Relaxed structures from a DFT study of interstitial O in a stack of amorphous Al2O3 between W(110) electrodes with 6.2 more O per nm²

They can include metastable forms and reference structures, such as a clean host or a free molecule. Learned potentials proposed many of the starting structures, and made any amorphous part.

A periodic cell (Al66O114W80), relaxed in r2SCAN:
260
Lattice="10.3903 0 0 -0.9665 10.9352 0 0.2203 -0.4904 27.9733" pbc="T T T"
W 0.637 0.22 0.006
W 0.162 5.691 0.011
W 5.201 6.924 0.041
W 5.038 9.572 0.015
W 3.14 2.185 0.133
W 0.528 2.815 0.053
W 5.652 4.124 0.088
W 2.66 7.604 0.081
W 8.944 10.021 2.149
W 4.598 0.432 2.212
W 1.952 1.122 2.237
W 9.647 1.827 2.199
W 7.03 2.476 2.216
W 4.338 3.185 2.237
W 1.673 3.888 2.191
W 9.411 4.563 2.168
W 6.77 5.214 2.189
W 1.435 6.617 2.203
W 9.197 7.293 2.179
W 6.537 7.954 2.154
W 1.205 9.343 2.189
W 6.271 10.668 2.163
W 4.099 5.912 2.257
W 3.861 8.645 2.261
W 8.461 0.778 4.437
W 0.227 5.577 4.43
W 7.969 6.251 4.42
W 5.316 6.918 4.45
W -0.023 8.315 4.439
W 7.719 8.986 4.428
W 5.065 9.661 4.433
W 0.71 0.089 4.466
W 5.79 1.456 4.458
W 3.129 2.141 4.463
W 0.477 2.838 4.456
W 8.203 3.524 4.451
W 5.562 4.187 4.456
W 2.891 4.886 4.455
W 2.63 7.635 4.465
W 2.39 10.357 4.488
W 4.573 0.446 6.706
W 9.661 1.794 6.701
W 7.026 2.478 6.692
W 4.341 3.164 6.697
W 1.659 3.863 6.68
W 9.412 4.55 6.702
W 6.746 5.237 6.707
W 4.08 5.921 6.674
W 1.417 6.583 6.677
W 9.142 7.286 6.674
W 6.495 7.965 6.655
W 3.799 8.64 6.683
W 8.905 10.057 6.733
W 6.281 10.71 6.667
W 1.93 1.122 6.761
W 1.183 9.346 6.753
W 5.079 9.8 8.735
W 3.159 2.201 8.849
W 8.267 3.585 8.848
W 5.608 4.203 8.837
W -0.153 8.287 8.79
W 2.85 4.889 8.852
W 0.119 5.708 8.912
W 7.893 6.261 8.916
W 5.144 7.038 8.914
W 7.6 8.872 8.904
W 0.701 0.212 9.02
W 8.377 0.904 9.011
W 5.735 1.564 9.028
W 0.494 2.819 8.987
W 2.519 7.657 8.972
W 2.387 10.273 9.109
O 4.486 5.335 10.133
O 6.639 10.161 10.132
O 2.161 3.466 10.233
O 7.176 4.59 10.204
O 1.756 5.97 10.214
O 9.237 9.492 10.204
O 10.083 4.183 10.328
O 6.848 7.328 10.329
O 4.175 1.277 10.497
O 10.009 1.369 10.46
O 1.021 10.739 10.545
O 6.996 1.504 10.577
O 2.631 8.859 10.854
Al 4.371 8.461 10.986
Al 1.118 4.44 11.578
Al 6.987 0.081 11.713
Al 4.368 5.371 11.877
Al 1.249 9.624 11.936
Al 8.788 9.785 11.933
O 5.034 6.994 12.155
Al 6.932 7.117 12.18
O 5.334 9.374 12.19
O 8.642 0.131 12.34
Al 4.114 1.147 12.271
Al 9.79 1.676 12.305
O 8.357 8.17 12.309
O 5.455 4.131 12.4
O 0.845 2.833 12.461
O 8.015 5.738 12.514
O 0.771 7.99 12.514
Al 7.291 4.132 12.55
O 2.801 5.327 12.617
O 0.379 5.608 12.712
O 8.398 2.748 12.799
Al 9.554 6.88 12.787
O 5.787 0.875 12.892
O -0.23 10.373 12.867
O 2.441 10.557 12.932
O 3.514 2.581 13.176
Al 1.844 6.738 13.195
Al 5.058 8.316 13.649
O 3.286 8.085 13.805
Al 1.838 2.563 13.874
Al 4.947 3.457 14.069
O 6.505 7.353 14.074
O 10.019 1.313 14.196
O 6.741 3.946 14.322
Al 2.546 9.571 14.447
Al 8.505 2.147 14.531
Al 5.836 0.4 14.62
O 9.364 7.335 14.551
Al 0.775 -0.075 14.712
O 5.427 9.627 14.839
O 2.104 1.139 14.885
O 1.611 6.569 15.042
O 0.943 9.287 15.049
O 4.941 1.974 15.188
O 1.457 3.723 15.2
O 4.124 4.54 15.315
Al 7.768 7.383 15.29
O 7.243 1.238 15.4
O 8.943 3.516 15.573
Al 2.447 5.122 15.561
Al 0.341 7.722 15.602
O 3.364 10.633 15.599
Al 7.509 4.486 15.795
Al 3.405 1.155 16.079
Al 0.087 3.601 16.405
O 7.939 6.035 16.405
O 7.4 8.706 16.421
O -0.764 10.576 16.399
Al 5.698 9.159 16.54
Al 6.16 2.066 16.675
O 6.289 3.802 16.8
Al 4.622 4.294 17.127
O 4.506 8.042 17.134
O 0.215 5.151 17.243
O -0.544 7.83 17.173
O 2.857 5.232 17.312
Al 8.806 9.317 17.332
O 0.166 2.321 17.471
O 4.374 2.31 17.464
O 2.435 0.719 17.551
Al 0.543 0.726 17.912
O 5.398 10.231 17.934
Al 9.126 6.159 17.97
O 7.143 1.726 18.067
Al 3.79 6.768 18.131
O 5.202 5.634 18.201
O 2.438 8.275 18.39
O 8.292 10.572 18.444
Al 1.472 5.268 18.632
Al 3.91 9.356 18.6
O 8.223 4.583 18.676
Al 3.547 1.325 18.752
Al 7.672 0.25 18.92
O 7.848 6.963 19.117
Al 7.712 2.974 19.218
Al 6.646 5.407 19.268
O 0.227 6.436 19.31
Al 1.013 8.074 19.441
O 4.196 -0.111 19.605
O 2.919 6.067 19.575
O -0.039 9.388 19.632
O 0.984 1.096 19.736
O 6.094 3.615 19.745
O 0.925 4.086 19.831
O 3.337 2.585 19.945
O 4.577 8.266 19.912
O 8.475 1.656 20.076
Al 1.59 2.592 20.404
O 6.2 10.532 20.589
Al 0.887 -0.312 20.83
Al 3.358 7.223 20.815
Al -0.181 5.221 20.874
Al 7.871 7.151 20.898
Al 4.845 3.184 20.959
O 6.485 6.003 21.001
O 1.79 7.997 21.093
Al 5.52 9.032 21.28
Al 4.022 0.059 21.439
O 9.014 4.092 21.432
Al 8.336 0.654 21.488
O 9.463 6.804 21.549
O 3.936 4.536 21.79
O 9.818 -0.279 21.869
O 2.273 0.17 21.921
O 4.839 1.599 21.866
O 7.175 8.477 21.88
O 1.148 5.559 22.043
O 4.014 9.649 22.131
O 1.664 2.755 22.171
O 6.168 3.742 22.341
O 4.383 7.146 22.258
Al 5.394 5.531 22.386
Al 0.722 7.316 22.387
Al 2.328 4.377 22.523
Al 7.919 3.484 22.559
O 7.598 1.708 22.685
Al 8.484 9.145 23.123
O -0.108 8.664 23.209
Al 5.887 2.021 23.284
Al 1.521 1.317 23.397
Al 3.631 8.414 23.507
O 2.164 7.239 23.735
O 5.91 5.835 24.069
O 0.01 2.133 24.211
O 7.579 10.414 24.159
O 5.702 0.49 24.259
O 3.082 1.63 24.276
O 8.028 3.796 24.315
O 2.567 4.523 24.261
O 8.134 7.777 24.357
O 5.288 8.637 24.366
O 2.542 9.652 24.396
O 0.943 -0.086 24.462
O 5.27 3.122 24.634
O -0.11 5.317 24.672
Al 0.787 9.236 24.759
Al 5.943 10.267 24.832
Al 4.063 0.294 24.912
Al 9.706 3.606 24.934
Al 1.573 6.015 24.932
Al 6.495 7.311 24.909
Al 3.53 3.223 25.005
Al 9.758 0.554 25.106
Al 6.486 4.463 25.21
Al 9.203 6.686 25.377
O 0.404 7.569 25.574
O 7.654 5.813 25.869
O 8.653 1.542 26.183
O 5.133 4.852 26.542
O 6.862 -0.384 26.609
O 2.734 2.98 26.564
O 2.156 5.714 26.611
O 6.315 7.887 26.641
O 1.024 9.651 26.635
O 8.763 10.16 26.556
O 4.242 0.463 26.658
O 10.168 3.568 26.682
W 8.338 2.896 27.846
W 0.22 7.824 27.756
W 8.614 0.321 27.874
W 3.188 4.433 27.948
W 8.198 5.736 27.902
W 8.093 8.394 27.927
W 5.932 0.971 27.967
W 2.631 9.735 27.966

A periodic cell (Al66O114W80), relaxed in r2SCAN:
260
Lattice="10.3903 0 0 -0.9665 10.9352 0 0.2203 -0.4904 27.9733" pbc="T T T"
W 0.661 0.263 0.006
W 0.18 5.731 0.013
W 5.218 6.961 0.048
W 5.056 9.61 0.018
W 3.164 2.237 0.128
W 0.543 2.861 0.072
W 5.676 4.171 0.093
W 2.673 7.649 0.084
W 8.971 10.071 2.148
W 4.625 0.484 2.209
W 1.979 1.173 2.238
W 9.671 1.885 2.191
W 7.054 2.532 2.222
W 4.36 3.236 2.241
W 1.7 3.941 2.201
W 9.433 4.623 2.175
W 6.792 5.266 2.202
W 1.464 6.666 2.207
W 9.222 7.345 2.184
W 6.559 8.003 2.159
W 1.234 9.393 2.188
W 6.295 10.723 2.165
W 4.124 5.961 2.261
W 3.888 8.695 2.265
W 0.74 0.153 4.441
W 8.488 0.833 4.438
W 0.247 5.632 4.445
W 7.998 6.308 4.435
W 0.005 8.369 4.44
W 7.75 9.04 4.415
W 5.089 9.72 4.448
W 5.813 1.521 4.463
W 3.16 2.19 4.467
W 0.501 2.894 4.452
W 8.228 3.583 4.453
W 5.59 4.253 4.478
W 2.919 4.938 4.468
W 5.344 6.977 4.466
W 2.662 7.679 4.474
W 2.422 10.404 4.492
W 6.534 8.003 6.646
W 6.3 10.779 6.638
W 4.62 0.505 6.742
W 9.68 1.883 6.693
W 7.05 2.559 6.69
W 4.359 3.223 6.707
W 1.679 3.92 6.67
W 9.436 4.617 6.705
W 4.115 5.973 6.714
W 1.462 6.651 6.687
W 9.216 7.347 6.674
W 3.861 8.703 6.717
W 1.236 9.41 6.74
W 8.97 10.094 6.682
W 1.955 1.169 6.757
W 6.789 5.279 6.754
W 7.771 9.142 8.742
W 5.243 9.744 8.785
W 8.443 1 8.901
W 5.741 1.556 8.926
W 3.148 2.218 8.851
W 5.609 4.173 8.881
W 2.839 4.894 8.855
W 0.185 5.666 8.946
W 5.351 7.114 8.915
W 2.565 7.68 8.944
W -0.099 8.309 8.881
W 0.719 0.191 9.045
W 0.486 2.86 9.001
W 8.238 3.676 8.985
W 7.982 6.482 8.971
W 2.381 10.298 9.123
O 4.443 5.255 10.141
O 6.775 0.437 10.248
O 1.838 6.039 10.203
O 9.223 9.53 10.223
O 2.148 3.456 10.288
O 9.601 6.843 10.322
O 4.203 1.183 10.444
O 10.037 1.386 10.431
O 10.08 4.174 10.361
O 7.031 3.896 10.537
O 6.696 6.716 10.468
O 1.995 -0.165 10.585
O 2.684 8.916 10.845
Al 4.384 8.387 11.004
Al 1.106 4.353 11.647
Al 6.909 -0.015 11.925
Al 4.269 5.343 11.876
Al 1.241 9.602 11.934
Al 8.759 9.667 11.95
O 8.607 0.031 12.197
Al 4.062 1.103 12.237
O 4.886 6.98 12.195
O 5.31 9.317 12.218
Al 9.777 1.572 12.31
Al 6.833 6.926 12.256
O 8.185 8.094 12.251
Al 7.236 3.997 12.387
O 0.748 7.964 12.442
O 0.808 2.756 12.511
O 5.381 4.207 12.517
Al 9.489 6.797 12.504
O 2.712 5.247 12.636
O 7.978 5.604 12.566
O 8.335 2.591 12.697
O 0.335 5.556 12.694
O 5.745 0.884 12.923
O -0.281 10.34 12.852
O 2.416 10.534 12.952
O 3.499 2.53 13.155
Al 1.747 6.684 13.179
Al 4.978 8.245 13.679
O 3.213 8.059 13.841
Al 1.853 2.541 13.886
Al 4.93 3.415 14.086
O 6.411 7.252 14.097
O 9.861 1.196 14.184
O 6.785 3.678 14.286
O 9.312 7.323 14.414
Al 8.373 2.15 14.483
Al 2.478 9.536 14.47
Al 0.693 -0.101 14.713
Al 5.747 0.367 14.675
O 5.368 9.596 14.826
O 2.034 1.105 14.883
O 1.545 6.523 15.018
O 0.863 9.258 15.018
O 4.857 1.936 15.213
O 1.466 3.684 15.217
Al 7.76 7.341 15.228
O 4.114 4.522 15.312
O 7.171 1.179 15.426
O 8.949 3.477 15.529
Al 0.251 7.676 15.512
Al 2.431 5.11 15.552
O 3.293 10.594 15.626
Al 7.504 4.44 15.712
Al 3.34 1.129 16.084
O 7.932 5.989 16.34
Al 0.066 3.564 16.4
O 7.386 8.68 16.361
O -0.778 10.56 16.419
Al 5.693 9.135 16.527
Al 6.127 2.056 16.689
O 6.281 3.796 16.755
Al 4.619 4.289 17.122
O 9.798 7.789 17.109
O 4.502 8.025 17.126
O 0.198 5.117 17.237
O 2.844 5.246 17.3
Al 8.776 9.286 17.307
O 0.121 2.296 17.484
O 4.365 2.331 17.489
O 2.411 0.731 17.57
Al 0.51 0.704 17.929
Al 9.108 6.137 17.928
O 5.393 10.217 17.918
O 7.117 1.722 18.075
Al 3.78 6.759 18.119
O 5.195 5.624 18.196
O 2.44 8.282 18.39
O 8.267 10.53 18.445
Al 1.46 5.27 18.615
Al 3.908 9.355 18.596
O 8.211 4.582 18.665
Al 3.54 1.337 18.759
Al 7.66 0.243 18.912
O 7.842 6.963 19.091
Al 7.707 2.973 19.207
Al 6.642 5.409 19.26
O 0.227 6.447 19.287
Al 1.02 8.079 19.441
O 4.199 -0.101 19.602
O 2.916 6.071 19.57
O -0.031 9.396 19.63
O 0.964 1.1 19.749
O 6.093 3.62 19.744
O 0.924 4.096 19.828
O 4.581 8.275 19.913
O 3.326 2.587 19.96
O 8.483 1.661 20.062
Al 1.576 2.599 20.406
O 6.193 10.547 20.588
Al 0.892 -0.31 20.837
Al 3.363 7.228 20.809
Al -0.177 5.24 20.862
Al 7.873 7.166 20.875
Al 4.843 3.194 20.956
O 6.488 6.015 20.991
O 1.797 8.007 21.09
Al 5.521 9.044 21.277
Al 4.029 0.074 21.436
O 9.025 4.112 21.432
Al 8.339 0.668 21.477
O 9.467 6.826 21.53
O 3.942 4.549 21.789
O 9.816 -0.272 21.868
O 2.28 0.184 21.922
O 4.848 1.612 21.867
O 7.178 8.488 21.87
O 1.15 5.578 22.038
O 4.019 9.663 22.132
O 1.662 2.772 22.172
O 6.178 3.759 22.341
O 4.385 7.157 22.258
Al 5.404 5.547 22.384
Al 0.725 7.333 22.381
Al 2.329 4.395 22.513
Al 7.93 3.504 22.557
O 7.612 1.727 22.68
Al 8.486 9.162 23.115
O -0.103 8.684 23.203
Al 5.901 2.04 23.28
Al 1.531 1.339 23.396
Al 3.637 8.433 23.504
O 2.166 7.266 23.735
O 5.921 5.856 24.069
O 0.021 2.157 24.215
O 7.588 10.432 24.164
O 5.714 0.511 24.258
O 3.093 1.654 24.272
O 8.042 3.82 24.315
O 2.577 4.548 24.251
O 8.142 7.798 24.352
O 5.295 8.656 24.37
O 2.553 9.676 24.398
O 0.952 -0.063 24.461
O 5.288 3.146 24.633
O -0.098 5.345 24.673
Al 0.797 9.261 24.752
Al 5.951 10.287 24.835
Al 4.075 0.32 24.911
Al 9.719 3.632 24.938
Al 1.588 6.036 24.927
Al 6.505 7.333 24.911
Al 3.547 3.25 24.988
Al 9.766 0.58 25.102
Al 6.501 4.486 25.21
Al 9.213 6.713 25.372
O 0.406 7.606 25.577
O 7.666 5.843 25.871
O 8.67 1.579 26.187
O 5.14 4.89 26.548
O 6.875 -0.346 26.611
O 2.779 3.027 26.554
O 2.177 5.756 26.607
O 6.339 7.926 26.644
O 1.045 9.683 26.637
O 8.783 10.203 26.56
O 4.262 0.504 26.658
O 10.187 3.605 26.686
W 0.235 7.864 27.748
W 8.355 2.937 27.847
W 8.635 0.362 27.878
W 3.215 4.476 27.941
W 8.214 5.779 27.905
W 8.11 8.434 27.933
W 5.946 1.013 27.965
W 2.652 9.777 27.969
